Relaxed surfaces of AlFe2B2 (Cmmm)

Miller indices refer to the conventional cell with roughly a = 2.9 Å, b = 11.0 Å, c = 2.9 Å. A slab's termination, or an adsorbate's site, needn't be the most stable one. Unless it was free, the lattice is the bulk crystal's, which may come from another functional.

A (111) slab (5 Al, 10 B and 10 Fe atoms, net moment 8 μB), relaxed in RPBE:
25
Lattice="4.1117 0 0 -1.0439 5.6361 0 0 0 23.059" pbc="T T F"
B 1.007 3.061 7.147
Fe 3.148 3.638 7.398
Al 1.115 5.26 7.423
B 2.144 1.871 7.675
Fe 0.106 1.287 7.895
B 3.128 2.622 9.082
Fe 1.092 3.269 9.29
Al 3.155 4.894 9.493
Fe 2.132 0.883 9.808
B 0.083 1.485 9.913
B 1.099 2.269 11.133
Fe 3.159 2.893 11.234
Al 1.108 4.511 11.53
Fe 0.101 0.494 11.825
B 2.161 1.118 11.926
B 3.177 1.902 13.146
Fe 1.128 2.504 13.251
Al 3.173 4.129 13.566
Fe 2.168 0.117 13.769
B 0.132 0.764 13.977
Fe 3.153 2.1 15.164
B 1.115 1.516 15.385
Al 1.101 3.763 15.636
Fe -0.932 5.385 15.661
B 2.253 0.326 15.912

A (111) slab with Cl added as an adsorbate (10 Al, 20 B, 1 Cl and 20 Fe atoms, net moment 18.8 μB), relaxed in RPBE with the first 26 atoms held:
51
Lattice="3.0678 5.6361 0 -5.1557 5.6361 0 0 0 23.059" pbc="T T F"
B 1.007 3.061 5.897
B -0.037 8.697 5.897
Fe -0.963 3.638 6.148
Fe -2.007 9.274 6.148
Al -2.997 5.26 6.173
Al 1.115 5.26 6.173
B -3.011 7.507 6.425
B 1.101 7.507 6.425
Fe 0.106 1.287 6.645
Fe -0.937 6.923 6.645
B -0.984 2.622 7.832
B -2.028 8.258 7.832
Fe 1.092 3.269 8.04
Fe 0.048 8.905 8.04
Al -0.957 4.894 8.243
Al -2.001 10.53 8.243
Fe -3.024 6.519 8.558
Fe 1.088 6.519 8.558
B 0.083 1.485 8.663
B -0.961 7.121 8.663
B 1.099 2.269 9.883
B 0.055 7.905 9.883
Fe -0.953 2.893 9.984
Fe -1.997 8.529 9.984
Al -3.004 4.511 10.28
Al 1.108 4.511 10.28
Fe 0.098 0.497 10.57
Fe -0.949 6.125 10.576
B -2.997 6.757 10.679
B 1.113 6.753 10.683
B -0.933 1.907 11.889
B -1.967 7.526 11.893
Fe 1.131 2.515 12.019
Fe 0.085 8.133 12.002
Al -0.939 4.132 12.312
Al -1.973 9.766 12.284
Fe 1.119 5.73 12.537
Fe -2.988 5.752 12.52
B 0.117 0.769 12.711
B -0.904 6.378 12.742
Fe -1.992 7.722 13.922
Fe -0.953 2.127 13.953
B -4.009 7.137 14.039
B 0.06 7.147 14.137
Al -3.093 3.763 14.334
Al 1.268 3.769 14.434
Fe -1.972 11.037 14.394
Fe -0.969 5.373 14.525
B 1.264 6.033 14.645
B -2.936 5.95 14.672
Cl -0.339 3.678 16.169

A (111) slab with Cl added as an adsorbate (10 Al, 20 B, 1 Cl and 20 Fe atoms, net moment 15.9 μB), relaxed in RPBE with the first 26 atoms held:
51
Lattice="3.0678 5.6361 0 -5.1557 5.6361 0 0 0 23.059" pbc="T T F"
B 1.007 3.061 5.897
B -0.037 8.697 5.897
Fe -0.963 3.638 6.148
Fe -2.007 9.274 6.148
Al -2.997 5.26 6.173
Al 1.115 5.26 6.173
B -3.011 7.507 6.425
B 1.101 7.507 6.425
Fe 0.106 1.287 6.645
Fe -0.937 6.923 6.645
B -0.984 2.622 7.832
B -2.028 8.258 7.832
Fe 1.092 3.269 8.04
Fe 0.048 8.905 8.04
Al -0.957 4.894 8.243
Al -2.001 10.53 8.243
Fe -3.024 6.519 8.558
Fe 1.088 6.519 8.558
B 0.083 1.485 8.663
B -0.961 7.121 8.663
B 1.099 2.269 9.883
B 0.055 7.905 9.883
Fe -0.953 2.893 9.984
Fe -1.997 8.529 9.984
Al -3.004 4.511 10.28
Al 1.108 4.511 10.28
Fe 0.1 0.492 10.57
Fe -0.946 6.131 10.578
B 1.111 6.743 10.685
B -2.994 6.751 10.677
B -0.935 1.901 11.885
B -1.977 7.535 11.895
Fe 1.131 2.503 11.988
Fe 0.079 8.141 11.991
Al -0.951 4.142 12.308
Al -1.982 9.771 12.322
Fe -2.995 5.754 12.537
Fe 1.132 5.758 12.561
B 0.124 0.766 12.725
B -0.897 6.411 12.74
Fe -0.949 2.139 13.871
Fe -2.002 7.747 13.907
B -4.027 7.176 14.112
B 0.08 7.175 14.132
Al 1.07 3.755 14.286
Al -3.005 3.773 14.382
Fe -0.933 5.401 14.432
Fe -1.922 11.047 14.432
B -2.906 5.977 14.676
B 1.184 6.017 14.829
Cl 2.007 5.768 16.54

A (111) slab with Cl added as an adsorbate (10 Al, 20 B, 1 Cl and 20 Fe atoms, net moment 15.6 μB), relaxed in RPBE with the first 26 atoms held:
51
Lattice="3.0678 5.6361 0 -5.1557 5.6361 0 0 0 23.059" pbc="T T F"
B 1.007 3.061 5.897
B -0.037 8.697 5.897
Fe -0.963 3.638 6.148
Fe -2.007 9.274 6.148
Al -2.997 5.26 6.173
Al 1.115 5.26 6.173
B -3.011 7.507 6.425
B 1.101 7.507 6.425
Fe 0.106 1.287 6.645
Fe -0.937 6.923 6.645
B -0.984 2.622 7.832
B -2.028 8.258 7.832
Fe 1.092 3.269 8.04
Fe 0.048 8.905 8.04
Al -0.957 4.894 8.243
Al -2.001 10.53 8.243
Fe -3.024 6.519 8.558
Fe 1.088 6.519 8.558
B 0.083 1.485 8.663
B -0.961 7.121 8.663
B 1.099 2.269 9.883
B 0.055 7.905 9.883
Fe -0.953 2.893 9.984
Fe -1.997 8.529 9.984
Al -3.004 4.511 10.28
Al 1.108 4.511 10.28
Fe 0.104 0.494 10.573
Fe -0.94 6.131 10.574
B -2.996 6.756 10.678
B 1.118 6.755 10.675
B -0.931 1.904 11.892
B -1.977 7.539 11.894
Fe 1.133 2.507 11.996
Fe 0.085 8.145 11.994
Al -0.917 4.122 12.334
Al -1.995 9.761 12.333
Fe -2.985 5.748 12.508
Fe 1.126 5.752 12.504
B 0.133 0.765 12.719
B -0.905 6.395 12.718
Fe -0.964 2.091 13.904
Fe -1.992 7.727 13.904
B 0.073 7.141 14.125
B -4.032 7.161 14.087
Al -3.01 3.751 14.398
Fe -0.938 5.374 14.408
Fe -1.969 11.021 14.404
B 1.21 5.937 14.609
B -2.908 5.961 14.636
Al 1.075 3.685 14.935
Cl 1.166 3.462 17.089

A (111) slab with OH added as an adsorbate (10 Al, 20 B, 20 Fe, 1 H and 1 O atoms, net moment 15.9 μB), relaxed in RPBE with the first 26 atoms held:
52
Lattice="3.0678 5.6361 0 -5.1557 5.6361 0 0 0 23.059" pbc="T T F"
B 1.007 3.061 5.897
B -0.037 8.697 5.897
Fe -0.963 3.638 6.148
Fe -2.007 9.274 6.148
Al -2.997 5.26 6.173
Al 1.115 5.26 6.173
B -3.011 7.507 6.425
B 1.101 7.507 6.425
Fe 0.106 1.287 6.645
Fe -0.937 6.923 6.645
B -0.984 2.622 7.832
B -2.028 8.258 7.832
Fe 1.092 3.269 8.04
Fe 0.048 8.905 8.04
Al -0.957 4.894 8.243
Al -2.001 10.53 8.243
Fe -3.024 6.519 8.558
Fe 1.088 6.519 8.558
B 0.083 1.485 8.663
B -0.961 7.121 8.663
B 1.099 2.269 9.883
B 0.055 7.905 9.883
Fe -0.953 2.893 9.984
Fe -1.997 8.529 9.984
Al -3.004 4.511 10.28
Al 1.108 4.511 10.28
Fe 0.098 0.492 10.571
Fe -0.946 6.131 10.578
B 1.11 6.742 10.685
B -2.994 6.75 10.676
B -0.934 1.902 11.88
B -1.979 7.534 11.896
Fe 1.129 2.502 11.987
Fe 0.078 8.141 11.991
Al -0.952 4.146 12.304
Al -1.984 9.772 12.319
Fe -2.997 5.756 12.532
Fe 1.131 5.767 12.567
B 0.12 0.766 12.73
B -0.9 6.411 12.742
Fe -0.954 2.157 13.862
Fe -2.008 7.748 13.908
B -4.036 7.177 14.125
B 0.082 7.175 14.124
Al 1.066 3.752 14.271
Al -3.012 3.775 14.374
Fe -0.936 5.399 14.433
Fe -1.91 11.037 14.424
B -2.913 5.976 14.68
B 1.169 6.036 14.889
O 1.872 5.849 16.156
H -0.902 1.071 16.519

A (111) slab with OH added as an adsorbate (10 Al, 20 B, 20 Fe, 1 H and 1 O atoms, net moment 16.5 μB), relaxed in RPBE with the first 26 atoms held:
52
Lattice="3.0678 5.6361 0 -5.1557 5.6361 0 0 0 23.059" pbc="T T F"
B 1.007 3.061 5.897
B -0.037 8.697 5.897
Fe -0.963 3.638 6.148
Fe -2.007 9.274 6.148
Al -2.997 5.26 6.173
Al 1.115 5.26 6.173
B -3.011 7.507 6.425
B 1.101 7.507 6.425
Fe 0.106 1.287 6.645
Fe -0.937 6.923 6.645
B -0.984 2.622 7.832
B -2.028 8.258 7.832
Fe 1.092 3.269 8.04
Fe 0.048 8.905 8.04
Al -0.957 4.894 8.243
Al -2.001 10.53 8.243
Fe -3.024 6.519 8.558
Fe 1.088 6.519 8.558
B 0.083 1.485 8.663
B -0.961 7.121 8.663
B 1.099 2.269 9.883
B 0.055 7.905 9.883
Fe -0.953 2.893 9.984
Fe -1.997 8.529 9.984
Al -3.004 4.511 10.28
Al 1.108 4.511 10.28
Fe 0.102 0.491 10.568
Fe -0.947 6.129 10.582
B 1.111 6.747 10.675
B -2.992 6.759 10.682
B -0.929 1.898 11.868
B -1.965 7.532 11.903
Fe 1.14 2.516 12.001
Fe 0.087 8.143 12.002
Al -0.925 4.135 12.334
Al -1.977 9.764 12.308
Fe 1.105 5.716 12.524
Fe -2.98 5.764 12.535
B 0.137 0.761 12.696
B -0.904 6.39 12.757
Fe -0.948 2.102 13.849
Fe -1.993 7.745 13.948
B -4.034 7.184 14.083
B 0.082 7.183 14.118
Al -3.03 3.779 14.372
Fe -1.952 11.05 14.397
Al 1.172 3.761 14.582
Fe -0.952 5.411 14.557
B 1.297 6.079 14.595
B -2.941 5.984 14.69
O 0.052 4.15 16.028
H 0.478 4.722 16.691
